Relaxed structures from a DFT study of Hf on Al's site at the 1/2⟨110⟩ edge dislocation in Al (Fm-3m)

They can include metastable forms and reference structures, such as a clean host or a free molecule. Learned potentials proposed many of the starting structures, and made any amorphous part.

The defect in the dipole's cell (Al743Hf), relaxed in PBEsol with the first 502 atoms held:
744
Lattice="44.2214 0 0 0.0733 27.8419 2.4589 0 0 9.8355" pbc="T T T"
Al 5.705 1.381 0.748
Al 17.616 1.38 0.744
Al 8.663 1.494 0.717
Al 11.652 1.538 0.703
Al 14.649 1.497 0.713
Al 35.269 0.74 0.849
Al 29.39 0.795 0.841
Al 38.201 0.826 0.834
Al 26.454 0.918 0.82
Al 41.128 0.952 0.814
Al 23.516 1.069 0.798
Al 44.054 1.094 0.795
Al 2.763 1.239 0.775
Al 20.571 1.227 0.774
Al 29.549 7.71 0.784
Al 26.724 7.805 0.781
Al 23.913 7.932 0.781
Al 43.688 7.966 0.775
Al 2.254 8.104 0.787
Al 21.132 8.079 0.795
Al 18.395 8.247 0.841
Al 4.997 8.258 0.827
Al 32.329 0.727 0.852
Al 7.69 8.405 0.917
Al 15.707 8.394 0.939
Al 10.361 8.413 1.019
Al 13.035 8.398 1.031
Al 7.086 3.719 1.524
Al 16.238 3.718 1.517
Al 10.112 3.793 1.476
Al 13.195 3.79 1.47
Al 33.798 3.027 1.644
Al 27.994 3.139 1.628
Al 30.898 3.052 1.641
Al 36.697 3.073 1.636
Al 39.597 3.172 1.621
Al 25.085 3.265 1.61
Al 42.499 3.298 1.605
Al 1.188 3.435 1.587
Al 22.164 3.411 1.589
Al 4.118 3.578 1.564
Al 19.221 3.568 1.561
Al 25.406 10.202 1.598
Al 22.637 10.352 1.61
Al 3.505 10.539 1.625
Al 19.889 10.521 1.634
Al 22.864 17.443 1.628
Al 20.097 17.596 1.641
Al 6.101 17.719 1.649
Al 17.312 17.719 1.646
Al 8.904 17.8 1.65
Al 11.71 17.828 1.65
Al 14.514 17.8 1.649
Al 6.241 10.697 1.658
Al 17.155 10.689 1.668
Al 8.977 10.79 1.696
Al 11.7 10.8 1.716
Al 14.421 10.78 1.704
Al 11.655 6.036 2.095
Al 8.524 6.027 2.199
Al 14.783 6.018 2.173
Al 5.454 5.922 2.335
Al 17.883 5.912 2.322
Al 32.364 5.342 2.441
Al 29.497 5.393 2.436
Al 35.23 5.352 2.439
Al 38.097 5.42 2.431
Al 26.625 5.492 2.425
Al 40.967 5.527 2.42
Al 23.745 5.62 2.411
Al 43.842 5.652 2.407
Al 2.512 5.784 2.388
Al 20.845 5.761 2.386
Al 24.095 12.63 2.425
Al 21.346 12.799 2.448
Al 24.37 19.717 2.442
Al 1.468 26.739 2.443
Al 22.008 26.727 2.445
Al 4.394 26.88 2.424
Al 19.069 26.879 2.423
Al 7.321 27.003 2.404
Al 16.133 27.007 2.401
Al 4.802 12.976 2.467
Al 18.598 12.964 2.473
Al 7.563 13.094 2.491
Al 10.326 13.146 2.512
Al 13.083 13.143 2.515
Al 15.841 13.085 2.497
Al 21.592 19.866 2.459
Al 4.633 19.992 2.464
Al 18.784 19.995 2.46
Al 7.463 20.091 2.46
Al 10.297 20.148 2.455
Al 13.13 20.15 2.454
Al 15.961 20.096 2.456
Al 27.911 26.417 2.5
Al 24.955 26.569 2.469
Al 42.76 26.595 2.463
Al 22.045 1.147 3.245
Al 1.297 1.166 3.244
Al 4.233 1.311 3.221
Al 19.095 1.305 3.219
Al 7.181 1.444 3.191
Al 16.135 1.446 3.186
Al 10.153 1.526 3.166
Al 13.155 1.528 3.164
Al 28.135 7.753 3.241
Al 25.316 7.866 3.239
Al 0.865 8.034 3.237
Al 22.517 8.003 3.244
Al 33.799 0.723 3.311
Al 30.859 0.752 3.307
Al 36.736 0.776 3.302
Al 27.922 0.852 3.29
Al 39.665 0.886 3.283
Al 24.986 0.992 3.268
Al 42.591 1.023 3.263
Al 3.632 8.179 3.261
Al 19.757 8.16 3.271
Al 6.349 8.34 3.325
Al 17.047 8.333 3.343
Al 22.78 15.08 3.26
Al 20.027 15.244 3.281
Al 6.145 15.385 3.292
Al 17.263 15.379 3.293
Al 8.927 15.467 3.3
Al 11.709 15.494 3.305
Al 14.488 15.464 3.302
Al 26.151 21.96 3.344
Al 23.22 22.108 3.301
Al 3.112 22.243 3.283
Al 20.329 22.245 3.282
Al 5.983 22.359 3.272
Al 8.851 22.444 3.263
Al 14.583 22.448 3.261
Al 17.453 22.364 3.269
Al 11.717 22.477 3.258
Al 9.027 8.428 3.433
Al 11.697 8.394 3.499
Al 14.37 8.41 3.452
Al 11.652 3.796 3.923
Al 2.65 3.506 4.036
Al 20.697 3.488 4.035
Al 17.735 3.647 4
Al 5.596 3.651 4.005
Al 8.59 3.769 3.958
Al 14.726 3.768 3.95
Al 32.348 3.03 4.102
Al 35.247 3.042 4.1
Al 29.447 3.089 4.094
Al 38.147 3.118 4.088
Al 26.541 3.199 4.078
Al 41.047 3.233 4.072
Al 23.627 3.337 4.059
Al 43.952 3.366 4.055
Al 26.798 10.138 4.054
Al 24.019 10.274 4.062
Al 21.261 10.434 4.079
Al 2.13 10.458 4.072
Al 4.874 10.62 4.099
Al 18.521 10.609 4.109
Al 15.787 10.747 4.146
Al 7.609 10.757 4.136
Al 24.239 17.359 4.075
Al 21.483 17.522 4.095
Al 4.702 17.663 4.107
Al 18.706 17.662 4.103
Al 7.502 17.765 4.108
Al 10.307 17.821 4.109
Al 13.113 17.821 4.108
Al 15.914 17.766 4.107
Al 24.828 24.307 4.126
Al 1.567 24.467 4.101
Al 21.895 24.46 4.102
Al 4.472 24.598 4.084
Al 18.979 24.6 4.082
Al 7.372 24.71 4.068
Al 16.072 24.715 4.065
Al 10.271 24.779 4.057
Al 13.17 24.782 4.056
Al 10.341 10.801 4.169
Al 13.059 10.794 4.173
Al 10.096 6.039 4.586
Al 13.213 6.032 4.57
Al 6.968 5.985 4.738
Al 16.353 5.978 4.715
Al 19.376 5.836 4.822
Al 3.973 5.853 4.828
Al 11.724 27.094 4.846
Al 33.797 5.339 4.899
Al 28.062 5.438 4.89
Al 30.931 5.361 4.898
Al 36.663 5.38 4.894
Al 39.532 5.47 4.885
Al 25.187 5.554 4.878
Al 42.403 5.588 4.873
Al 1.063 5.718 4.858
Al 22.299 5.689 4.859
Al 25.473 12.552 4.875
Al 22.72 12.714 4.894
Al 3.424 12.899 4.914
Al 19.973 12.884 4.919
Al 6.181 13.042 4.938
Al 17.221 13.032 4.944
Al 22.986 19.793 4.912
Al 20.191 19.933 4.919
Al 6.047 20.046 4.921
Al 17.374 20.05 4.917
Al 8.88 20.126 4.916
Al 14.546 20.129 4.914
Al 11.713 20.156 4.913
Al 26.432 26.49 4.943
Al 23.481 26.648 4.915
Al 44.226 26.667 4.911
Al 2.931 26.811 4.892
Al 20.538 26.804 4.893
Al 5.857 26.946 4.872
Al 17.601 26.947 4.871
Al 8.787 27.05 4.854
Al 14.664 27.054 4.852
Al 8.945 13.128 4.961
Al 14.462 13.121 4.967
Al 11.705 13.151 4.976
Al 29.393 26.355 4.975
Al 8.663 1.494 5.635
Al 11.652 1.538 5.621
Al 14.649 1.497 5.631
Al 26.454 0.919 5.738
Al 41.128 0.952 5.732
Al 23.516 1.069 5.716
Al 44.054 1.094 5.713
Al 2.763 1.239 5.692
Al 20.571 1.227 5.692
Al 5.705 1.381 5.666
Al 17.616 1.38 5.662
Al 29.549 7.71 5.702
Al 26.724 7.805 5.698
Al 23.913 7.932 5.698
Al 43.688 7.966 5.693
Al 2.254 8.104 5.704
Al 21.132 8.079 5.712
Al 4.997 8.258 5.745
Al 24.154 14.994 5.707
Al 21.405 15.164 5.73
Al 4.758 15.325 5.746
Al 18.647 15.317 5.747
Al 21.772 22.178 5.749
Al 4.548 22.304 5.736
Al 18.89 22.308 5.734
Al 7.418 22.407 5.726
Al 16.018 22.412 5.723
Al 10.284 22.468 5.719
Al 13.15 22.47 5.718
Al 32.329 0.727 5.77
Al 35.269 0.74 5.767
Al 29.39 0.795 5.759
Al 38.201 0.826 5.752
Al 18.395 8.247 5.759
Al 7.69 8.405 5.835
Al 7.536 15.433 5.756
Al 15.876 15.428 5.757
Al 10.318 15.488 5.762
Al 13.099 15.486 5.763
Al 24.678 22.036 5.776
Al 10.361 8.413 5.937
Al 13.035 8.397 5.948
Al 15.707 8.394 5.856
Al 7.086 3.719 6.442
Al 16.238 3.718 6.435
Al 10.112 3.792 6.393
Al 13.195 3.789 6.388
Al 27.994 3.139 6.546
Al 39.597 3.172 6.539
Al 25.085 3.265 6.528
Al 42.499 3.298 6.522
Al 1.188 3.435 6.505
Al 22.164 3.411 6.507
Al 4.118 3.578 6.481
Al 19.221 3.568 6.479
Al 25.406 10.202 6.516
Al 22.637 10.352 6.528
Al 3.505 10.539 6.543
Al 22.864 17.443 6.545
Al 20.435 24.532 6.55
Al 5.922 24.658 6.534
Al 17.525 24.662 6.532
Al 8.822 24.752 6.52
Al 11.72 24.79 6.514
Al 14.621 24.756 6.518
Al 33.798 3.027 6.561
Al 30.898 3.052 6.558
Al 36.697 3.073 6.554
Al 19.889 10.521 6.552
Al 6.241 10.697 6.576
Al 17.155 10.689 6.586
Al 8.977 10.79 6.614
Al 11.7 10.8 6.634
Al 14.421 10.78 6.622
Al 20.097 17.596 6.559
Al 6.101 17.719 6.567
Al 17.312 17.719 6.564
Al 8.904 17.8 6.567
Al 11.71 17.828 6.567
Al 14.514 17.8 6.566
Al 26.307 24.227 6.601
Al 23.359 24.385 6.572
Al 3.02 24.534 6.551
Al 11.655 6.036 7.013
Al 8.525 6.027 7.116
Al 14.782 6.018 7.09
Al 17.883 5.912 7.24
Al 38.097 5.42 7.349
Al 26.625 5.492 7.343
Al 40.967 5.527 7.338
Al 23.745 5.62 7.328
Al 43.842 5.652 7.325
Al 2.512 5.784 7.306
Al 20.845 5.761 7.304
Al 5.454 5.922 7.253
Al 24.095 12.63 7.343
Al 4.394 26.88 7.342
Al 19.069 26.879 7.341
Al 7.321 27.003 7.321
Al 16.133 27.007 7.319
Al 10.255 27.081 7.307
Al 13.195 27.084 7.307
Al 32.364 5.342 7.358
Al 29.497 5.393 7.354
Al 35.23 5.352 7.356
Al 21.346 12.799 7.365
Al 4.802 12.976 7.385
Al 18.598 12.964 7.391
Al 7.563 13.094 7.408
Al 10.326 13.146 7.43
Al 13.083 13.143 7.433
Al 15.841 13.085 7.415
Al 24.37 19.717 7.36
Al 21.592 19.866 7.376
Al 4.633 19.992 7.382
Al 18.784 19.995 7.377
Al 7.463 20.091 7.377
Al 10.297 20.148 7.373
Al 13.13 20.15 7.372
Al 15.961 20.096 7.374
Al 27.911 26.417 7.418
Al 24.955 26.569 7.387
Al 42.76 26.595 7.38
Al 1.468 26.739 7.361
Al 22.008 26.727 7.363
Al 4.233 1.311 8.139
Al 19.095 1.305 8.136
Al 7.181 1.444 8.108
Al 16.135 1.446 8.104
Al 10.153 1.526 8.083
Al 13.154 1.528 8.081
Al 33.799 0.723 8.229
Al 30.859 0.752 8.224
Al 36.736 0.776 8.219
Al 27.922 0.852 8.207
Al 39.665 0.886 8.2
Al 24.986 0.992 8.185
Al 42.591 1.023 8.18
Al 22.045 1.147 8.163
Al 1.297 1.166 8.161
Al 28.135 7.753 8.158
Al 25.316 7.866 8.156
Al 0.865 8.034 8.155
Al 22.518 8.003 8.161
Al 3.632 8.179 8.178
Al 19.757 8.159 8.188
Al 6.349 8.34 8.242
Al 22.78 15.08 8.178
Al 20.027 15.244 8.198
Al 6.145 15.385 8.21
Al 17.263 15.379 8.211
Al 8.927 15.467 8.218
Al 11.709 15.494 8.223
Al 14.488 15.464 8.22
Al 23.22 22.108 8.219
Al 3.112 22.243 8.201
Al 20.329 22.245 8.2
Al 5.983 22.359 8.19
Al 8.851 22.444 8.18
Al 14.583 22.448 8.178
Al 17.453 22.364 8.187
Al 11.717 22.477 8.176
Al 17.047 8.334 8.26
Al 26.151 21.96 8.262
Al 9.026 8.428 8.35
Al 11.697 8.394 8.416
Al 14.37 8.41 8.369
Al 11.652 3.796 8.841
Al 17.735 3.647 8.917
Al 5.597 3.651 8.922
Al 8.59 3.769 8.875
Al 14.726 3.768 8.867
Al 32.348 3.03 9.02
Al 35.247 3.042 9.017
Al 29.447 3.089 9.011
Al 38.147 3.118 9.005
Al 26.541 3.199 8.996
Al 41.047 3.233 8.989
Al 23.627 3.337 8.976
Al 43.952 3.366 8.972
Al 2.649 3.506 8.953
Al 20.697 3.488 8.953
Al 26.798 10.138 8.971
Al 24.019 10.274 8.979
Al 21.261 10.434 8.996
Al 2.13 10.458 8.99
Al 4.874 10.62 9.017
Al 18.522 10.609 9.026
Al 24.239 17.359 8.993
Al 21.483 17.522 9.012
Al 4.702 17.663 9.024
Al 18.706 17.662 9.021
Al 7.502 17.765 9.025
Al 10.307 17.821 9.026
Al 13.113 17.821 9.025
Al 15.914 17.766 9.024
Al 24.828 24.307 9.044
Al 1.567 24.467 9.018
Al 21.895 24.46 9.019
Al 4.472 24.598 9.001
Al 18.979 24.6 8.999
Al 7.372 24.71 8.985
Al 16.072 24.715 8.983
Al 10.271 24.779 8.975
Al 13.17 24.782 8.974
Al 15.787 10.747 9.063
Al 7.609 10.757 9.053
Al 10.341 10.801 9.086
Al 13.059 10.794 9.09
Al 10.095 6.039 9.503
Al 13.213 6.032 9.488
Al 16.352 5.978 9.631
Al 19.376 5.836 9.739
Al 3.973 5.853 9.745
Al 6.968 5.985 9.654
Al 33.797 5.339 9.816
Al 28.062 5.438 9.807
Al 30.931 5.361 9.815
Al 36.663 5.38 9.811
Al 39.532 5.47 9.802
Al 25.187 5.554 9.795
Al 42.403 5.588 9.79
Al 1.063 5.718 9.775
Al 22.299 5.689 9.777
Al 25.473 12.552 9.792
Al 22.72 12.714 9.812
Al 3.424 12.899 9.832
Al 19.973 12.884 9.837
Al 22.986 19.793 9.829
Al 20.191 19.933 9.836
Al 6.047 20.046 9.838
Al 17.374 20.05 9.834
Al 8.88 20.126 9.833
Al 14.546 20.129 9.831
Al 11.713 20.156 9.83
Al 23.481 26.648 9.833
Al 44.226 26.667 9.828
Al 2.931 26.811 9.81
Al 20.538 26.804 9.81
Al 5.857 26.946 9.79
Al 17.601 26.948 9.788
Al 8.787 27.05 9.771
Al 11.724 27.094 9.764
Al 14.664 27.054 9.77
Al 6.181 13.042 9.855
Al 17.221 13.032 9.861
Al 8.945 13.128 9.878
Al 14.462 13.122 9.884
Al 11.705 13.151 9.893
Al 29.393 26.355 9.893
Al 26.432 26.49 9.86
Al 24.154 14.994 10.624
Al 21.405 15.164 10.648
Al 7.418 22.407 10.643
Al 16.018 22.412 10.64
Al 10.284 22.468 10.636
Al 13.15 22.47 10.635
Al 4.758 15.325 10.664
Al 18.647 15.317 10.664
Al 7.536 15.433 10.673
Al 15.876 15.428 10.674
Al 10.318 15.488 10.68
Al 13.099 15.486 10.681
Al 24.677 22.036 10.693
Al 21.772 22.178 10.667
Al 4.548 22.304 10.654
Al 18.89 22.308 10.651
Al 17.525 24.662 11.449
Al 8.822 24.751 11.437
Al 11.72 24.79 11.431
Al 14.621 24.756 11.435
Al 26.307 24.227 11.519
Al 23.359 24.385 11.489
Al 3.02 24.534 11.468
Al 20.435 24.532 11.468
Al 5.922 24.658 11.452
Al 10.255 27.081 12.225
Al 13.195 27.084 12.224
Al 32.383 7.663 0.788
Al 35.217 7.672 0.788
Al 38.045 7.736 0.783
Al 40.874 7.84 0.777
Al 31.051 17.03 1.537
Al 33.735 17.016 1.535
Al 30.992 10.004 1.592
Al 33.799 9.99 1.592
Al 36.602 10.044 1.591
Al 28.193 10.081 1.593
Al 39.404 10.115 1.593
Al 42.199 10.233 1.597
Al 0.751 10.381 1.605
Al 28.325 17.104 1.569
Hf 36.503 17.081 1.55
Al 39.288 17.15 1.595
Al 25.602 17.269 1.603
Al 42.004 17.302 1.621
Al 0.538 17.455 1.639
Al 3.309 17.599 1.646
Al 32.418 19.44 2.212
Al 29.761 19.411 2.275
Al 35.08 19.413 2.267
Al 32.393 12.315 2.402
Al 35.181 12.348 2.4
Al 29.62 12.368 2.404
Al 37.972 12.411 2.409
Al 26.852 12.479 2.41
Al 40.756 12.502 2.422
Al 43.516 12.653 2.432
Al 2.048 12.818 2.446
Al 27.085 19.543 2.386
Al 37.799 19.473 2.365
Al 40.501 19.591 2.419
Al 43.25 19.727 2.452
Al 1.821 19.867 2.465
Al 30.884 26.307 2.529
Al 33.891 26.278 2.535
Al 36.868 26.33 2.517
Al 39.823 26.457 2.486
Al 30.964 7.677 3.244
Al 33.798 7.658 3.247
Al 36.631 7.698 3.242
Al 39.463 7.781 3.239
Al 42.285 7.899 3.233
Al 31.019 14.671 3.2
Al 33.771 14.65 3.192
Al 36.552 14.705 3.198
Al 28.27 14.762 3.215
Al 39.334 14.783 3.23
Al 25.522 14.908 3.236
Al 42.088 14.928 3.256
Al 0.615 15.098 3.269
Al 3.375 15.255 3.282
Al 41.556 21.985 3.32
Al 0.237 22.112 3.296
Al 38.595 21.864 3.401
Al 29.211 21.823 3.473
Al 32.348 21.795 3.608
Al 35.51 21.764 3.556
Al 35.201 9.996 4.047
Al 38.005 10.059 4.047
Al 32.407 17.002 3.997
Al 35.121 17.02 4.015
Al 29.695 17.053 4.007
Al 37.898 17.084 4.041
Al 26.966 17.182 4.047
Al 29.589 10.034 4.054
Al 32.393 9.985 4.053
Al 40.807 10.166 4.055
Al 43.591 10.303 4.061
Al 40.63 17.206 4.07
Al 43.372 17.378 4.086
Al 1.918 17.529 4.104
Al 39.945 24.195 4.148
Al 42.881 24.331 4.118
Al 30.817 24.042 4.218
Al 33.913 24.017 4.229
Al 27.798 24.147 4.165
Al 36.959 24.061 4.19
Al 31.1 19.413 4.689
Al 33.77 19.419 4.682
Al 36.449 19.39 4.797
Al 28.433 19.459 4.793
Al 31.003 12.333 4.865
Al 33.785 12.308 4.857
Al 36.576 12.344 4.852
Al 28.232 12.416 4.868
Al 39.368 12.435 4.87
Al 42.139 12.574 4.888
Al 0.674 12.735 4.898
Al 39.133 19.503 4.858
Al 25.735 19.634 4.88
Al 41.861 19.654 4.897
Al 0.416 19.798 4.918
Al 3.224 19.931 4.925
Al 41.296 26.526 4.933
Al 32.385 26.279 4.993
Al 35.383 26.301 4.987
Al 38.347 26.393 4.96
Al 35.163 14.656 5.629
Al 37.943 14.722 5.647
Al 32.382 7.66 5.705
Al 35.215 7.672 5.705
Al 38.048 7.734 5.701
Al 40.875 7.837 5.694
Al 29.65 14.713 5.665
Al 32.402 14.656 5.654
Al 26.897 14.829 5.684
Al 40.708 14.854 5.703
Al 43.457 15.017 5.721
Al 1.993 15.177 5.735
Al 1.679 22.179 5.746
Al 40.092 21.92 5.799
Al 43.015 22.048 5.759
Al 27.663 21.883 5.855
Al 30.796 21.791 6.022
Al 37.043 21.806 5.957
Al 33.931 21.777 6.061
Al 33.778 17.009 6.448
Al 30.991 10.002 6.513
Al 33.798 9.984 6.511
Al 36.604 10.021 6.507
Al 28.192 10.081 6.513
Al 39.406 10.107 6.511
Al 42.201 10.231 6.516
Al 0.753 10.379 6.525
Al 31.063 17.027 6.454
Al 36.515 17.024 6.47
Al 28.333 17.105 6.486
Al 39.261 17.141 6.508
Al 25.604 17.271 6.52
Al 41.994 17.299 6.538
Al 0.531 17.454 6.556
Al 3.308 17.598 6.564
Al 38.457 24.122 6.622
Al 41.419 24.262 6.587
Al 0.118 24.399 6.566
Al 32.366 24.021 6.691
Al 35.44 24.036 6.674
Al 29.305 24.078 6.652
Al 32.431 19.421 7.114
Al 29.765 19.411 7.194
Al 35.111 19.393 7.193
Al 32.401 12.319 7.319
Al 35.185 12.321 7.306
Al 29.622 12.372 7.324
Al 37.968 12.386 7.312
Al 26.852 12.479 7.328
Al 40.747 12.505 7.338
Al 37.8 19.439 7.291
Al 27.09 19.545 7.303
Al 40.506 19.587 7.334
Al 43.513 12.657 7.35
Al 2.048 12.819 7.364
Al 43.253 19.732 7.369
Al 1.821 19.866 7.382
Al 30.884 26.306 7.447
Al 36.87 26.337 7.432
Al 39.824 26.456 7.402
Al 33.883 26.28 7.452
Al 31.038 14.685 8.116
Al 33.795 14.658 8.1
Al 36.552 14.678 8.085
Al 28.278 14.765 8.133
Al 39.313 14.785 8.135
Al 30.965 7.678 8.162
Al 33.799 7.659 8.165
Al 36.632 7.695 8.163
Al 39.462 7.782 8.157
Al 42.284 7.899 8.151
Al 25.524 14.908 8.152
Al 42.072 14.941 8.171
Al 0.608 15.1 8.189
Al 3.373 15.254 8.199
Al 41.567 21.987 8.234
Al 0.243 22.117 8.21
Al 38.607 21.865 8.309
Al 29.216 21.82 8.397
Al 32.365 21.778 8.524
Al 35.48 21.79 8.473
Al 32.411 17.028 8.9
Al 35.13 17.007 8.896
Al 29.697 17.056 8.931
Al 37.901 17.069 8.928
Al 29.592 10.036 8.97
Al 32.395 9.989 8.97
Al 35.202 10 8.97
Al 38.003 10.065 8.971
Al 40.803 10.168 8.972
Al 43.588 10.305 8.977
Al 26.967 17.18 8.961
Al 40.632 17.232 8.979
Al 43.373 17.379 9.011
Al 1.919 17.528 9.018
Al 42.882 24.331 9.033
Al 30.827 24.036 9.137
Al 33.908 24.021 9.149
Al 27.797 24.146 9.081
Al 36.961 24.065 9.1
Al 39.946 24.196 9.06
Al 31.081 19.421 9.603
Al 33.746 19.422 9.579
Al 36.45 19.412 9.671
Al 28.422 19.461 9.714
Al 31.014 12.339 9.776
Al 33.792 12.317 9.776
Al 28.238 12.421 9.782
Al 36.575 12.374 9.773
Al 39.357 12.446 9.79
Al 42.128 12.58 9.799
Al 0.668 12.739 9.814
Al 39.15 19.51 9.768
Al 25.731 19.633 9.796
Al 41.878 19.668 9.815
Al 0.423 19.8 9.838
Al 3.227 19.931 9.841
Al 32.381 26.284 9.912
Al 35.384 26.293 9.907
Al 38.348 26.39 9.878
Al 41.298 26.527 9.851
Al 29.653 14.718 10.582
Al 32.405 14.659 10.57
Al 35.161 14.68 10.563
Al 37.945 14.742 10.582
Al 26.896 14.828 10.6
Al 40.704 14.855 10.62
Al 43.455 15.02 10.641
Al 1.994 15.177 10.652
Al 40.101 21.924 10.722
Al 43.019 22.053 10.679
Al 1.677 22.179 10.665
Al 37.08 21.815 10.821
Al 27.657 21.886 10.772
Al 30.794 21.795 10.942
Al 33.927 21.77 10.981
Al 38.463 24.119 11.543
Al 41.416 24.261 11.506
Al 0.115 24.398 11.485
Al 32.366 24.025 11.61
Al 35.447 24.015 11.589
Al 29.3 24.082 11.566
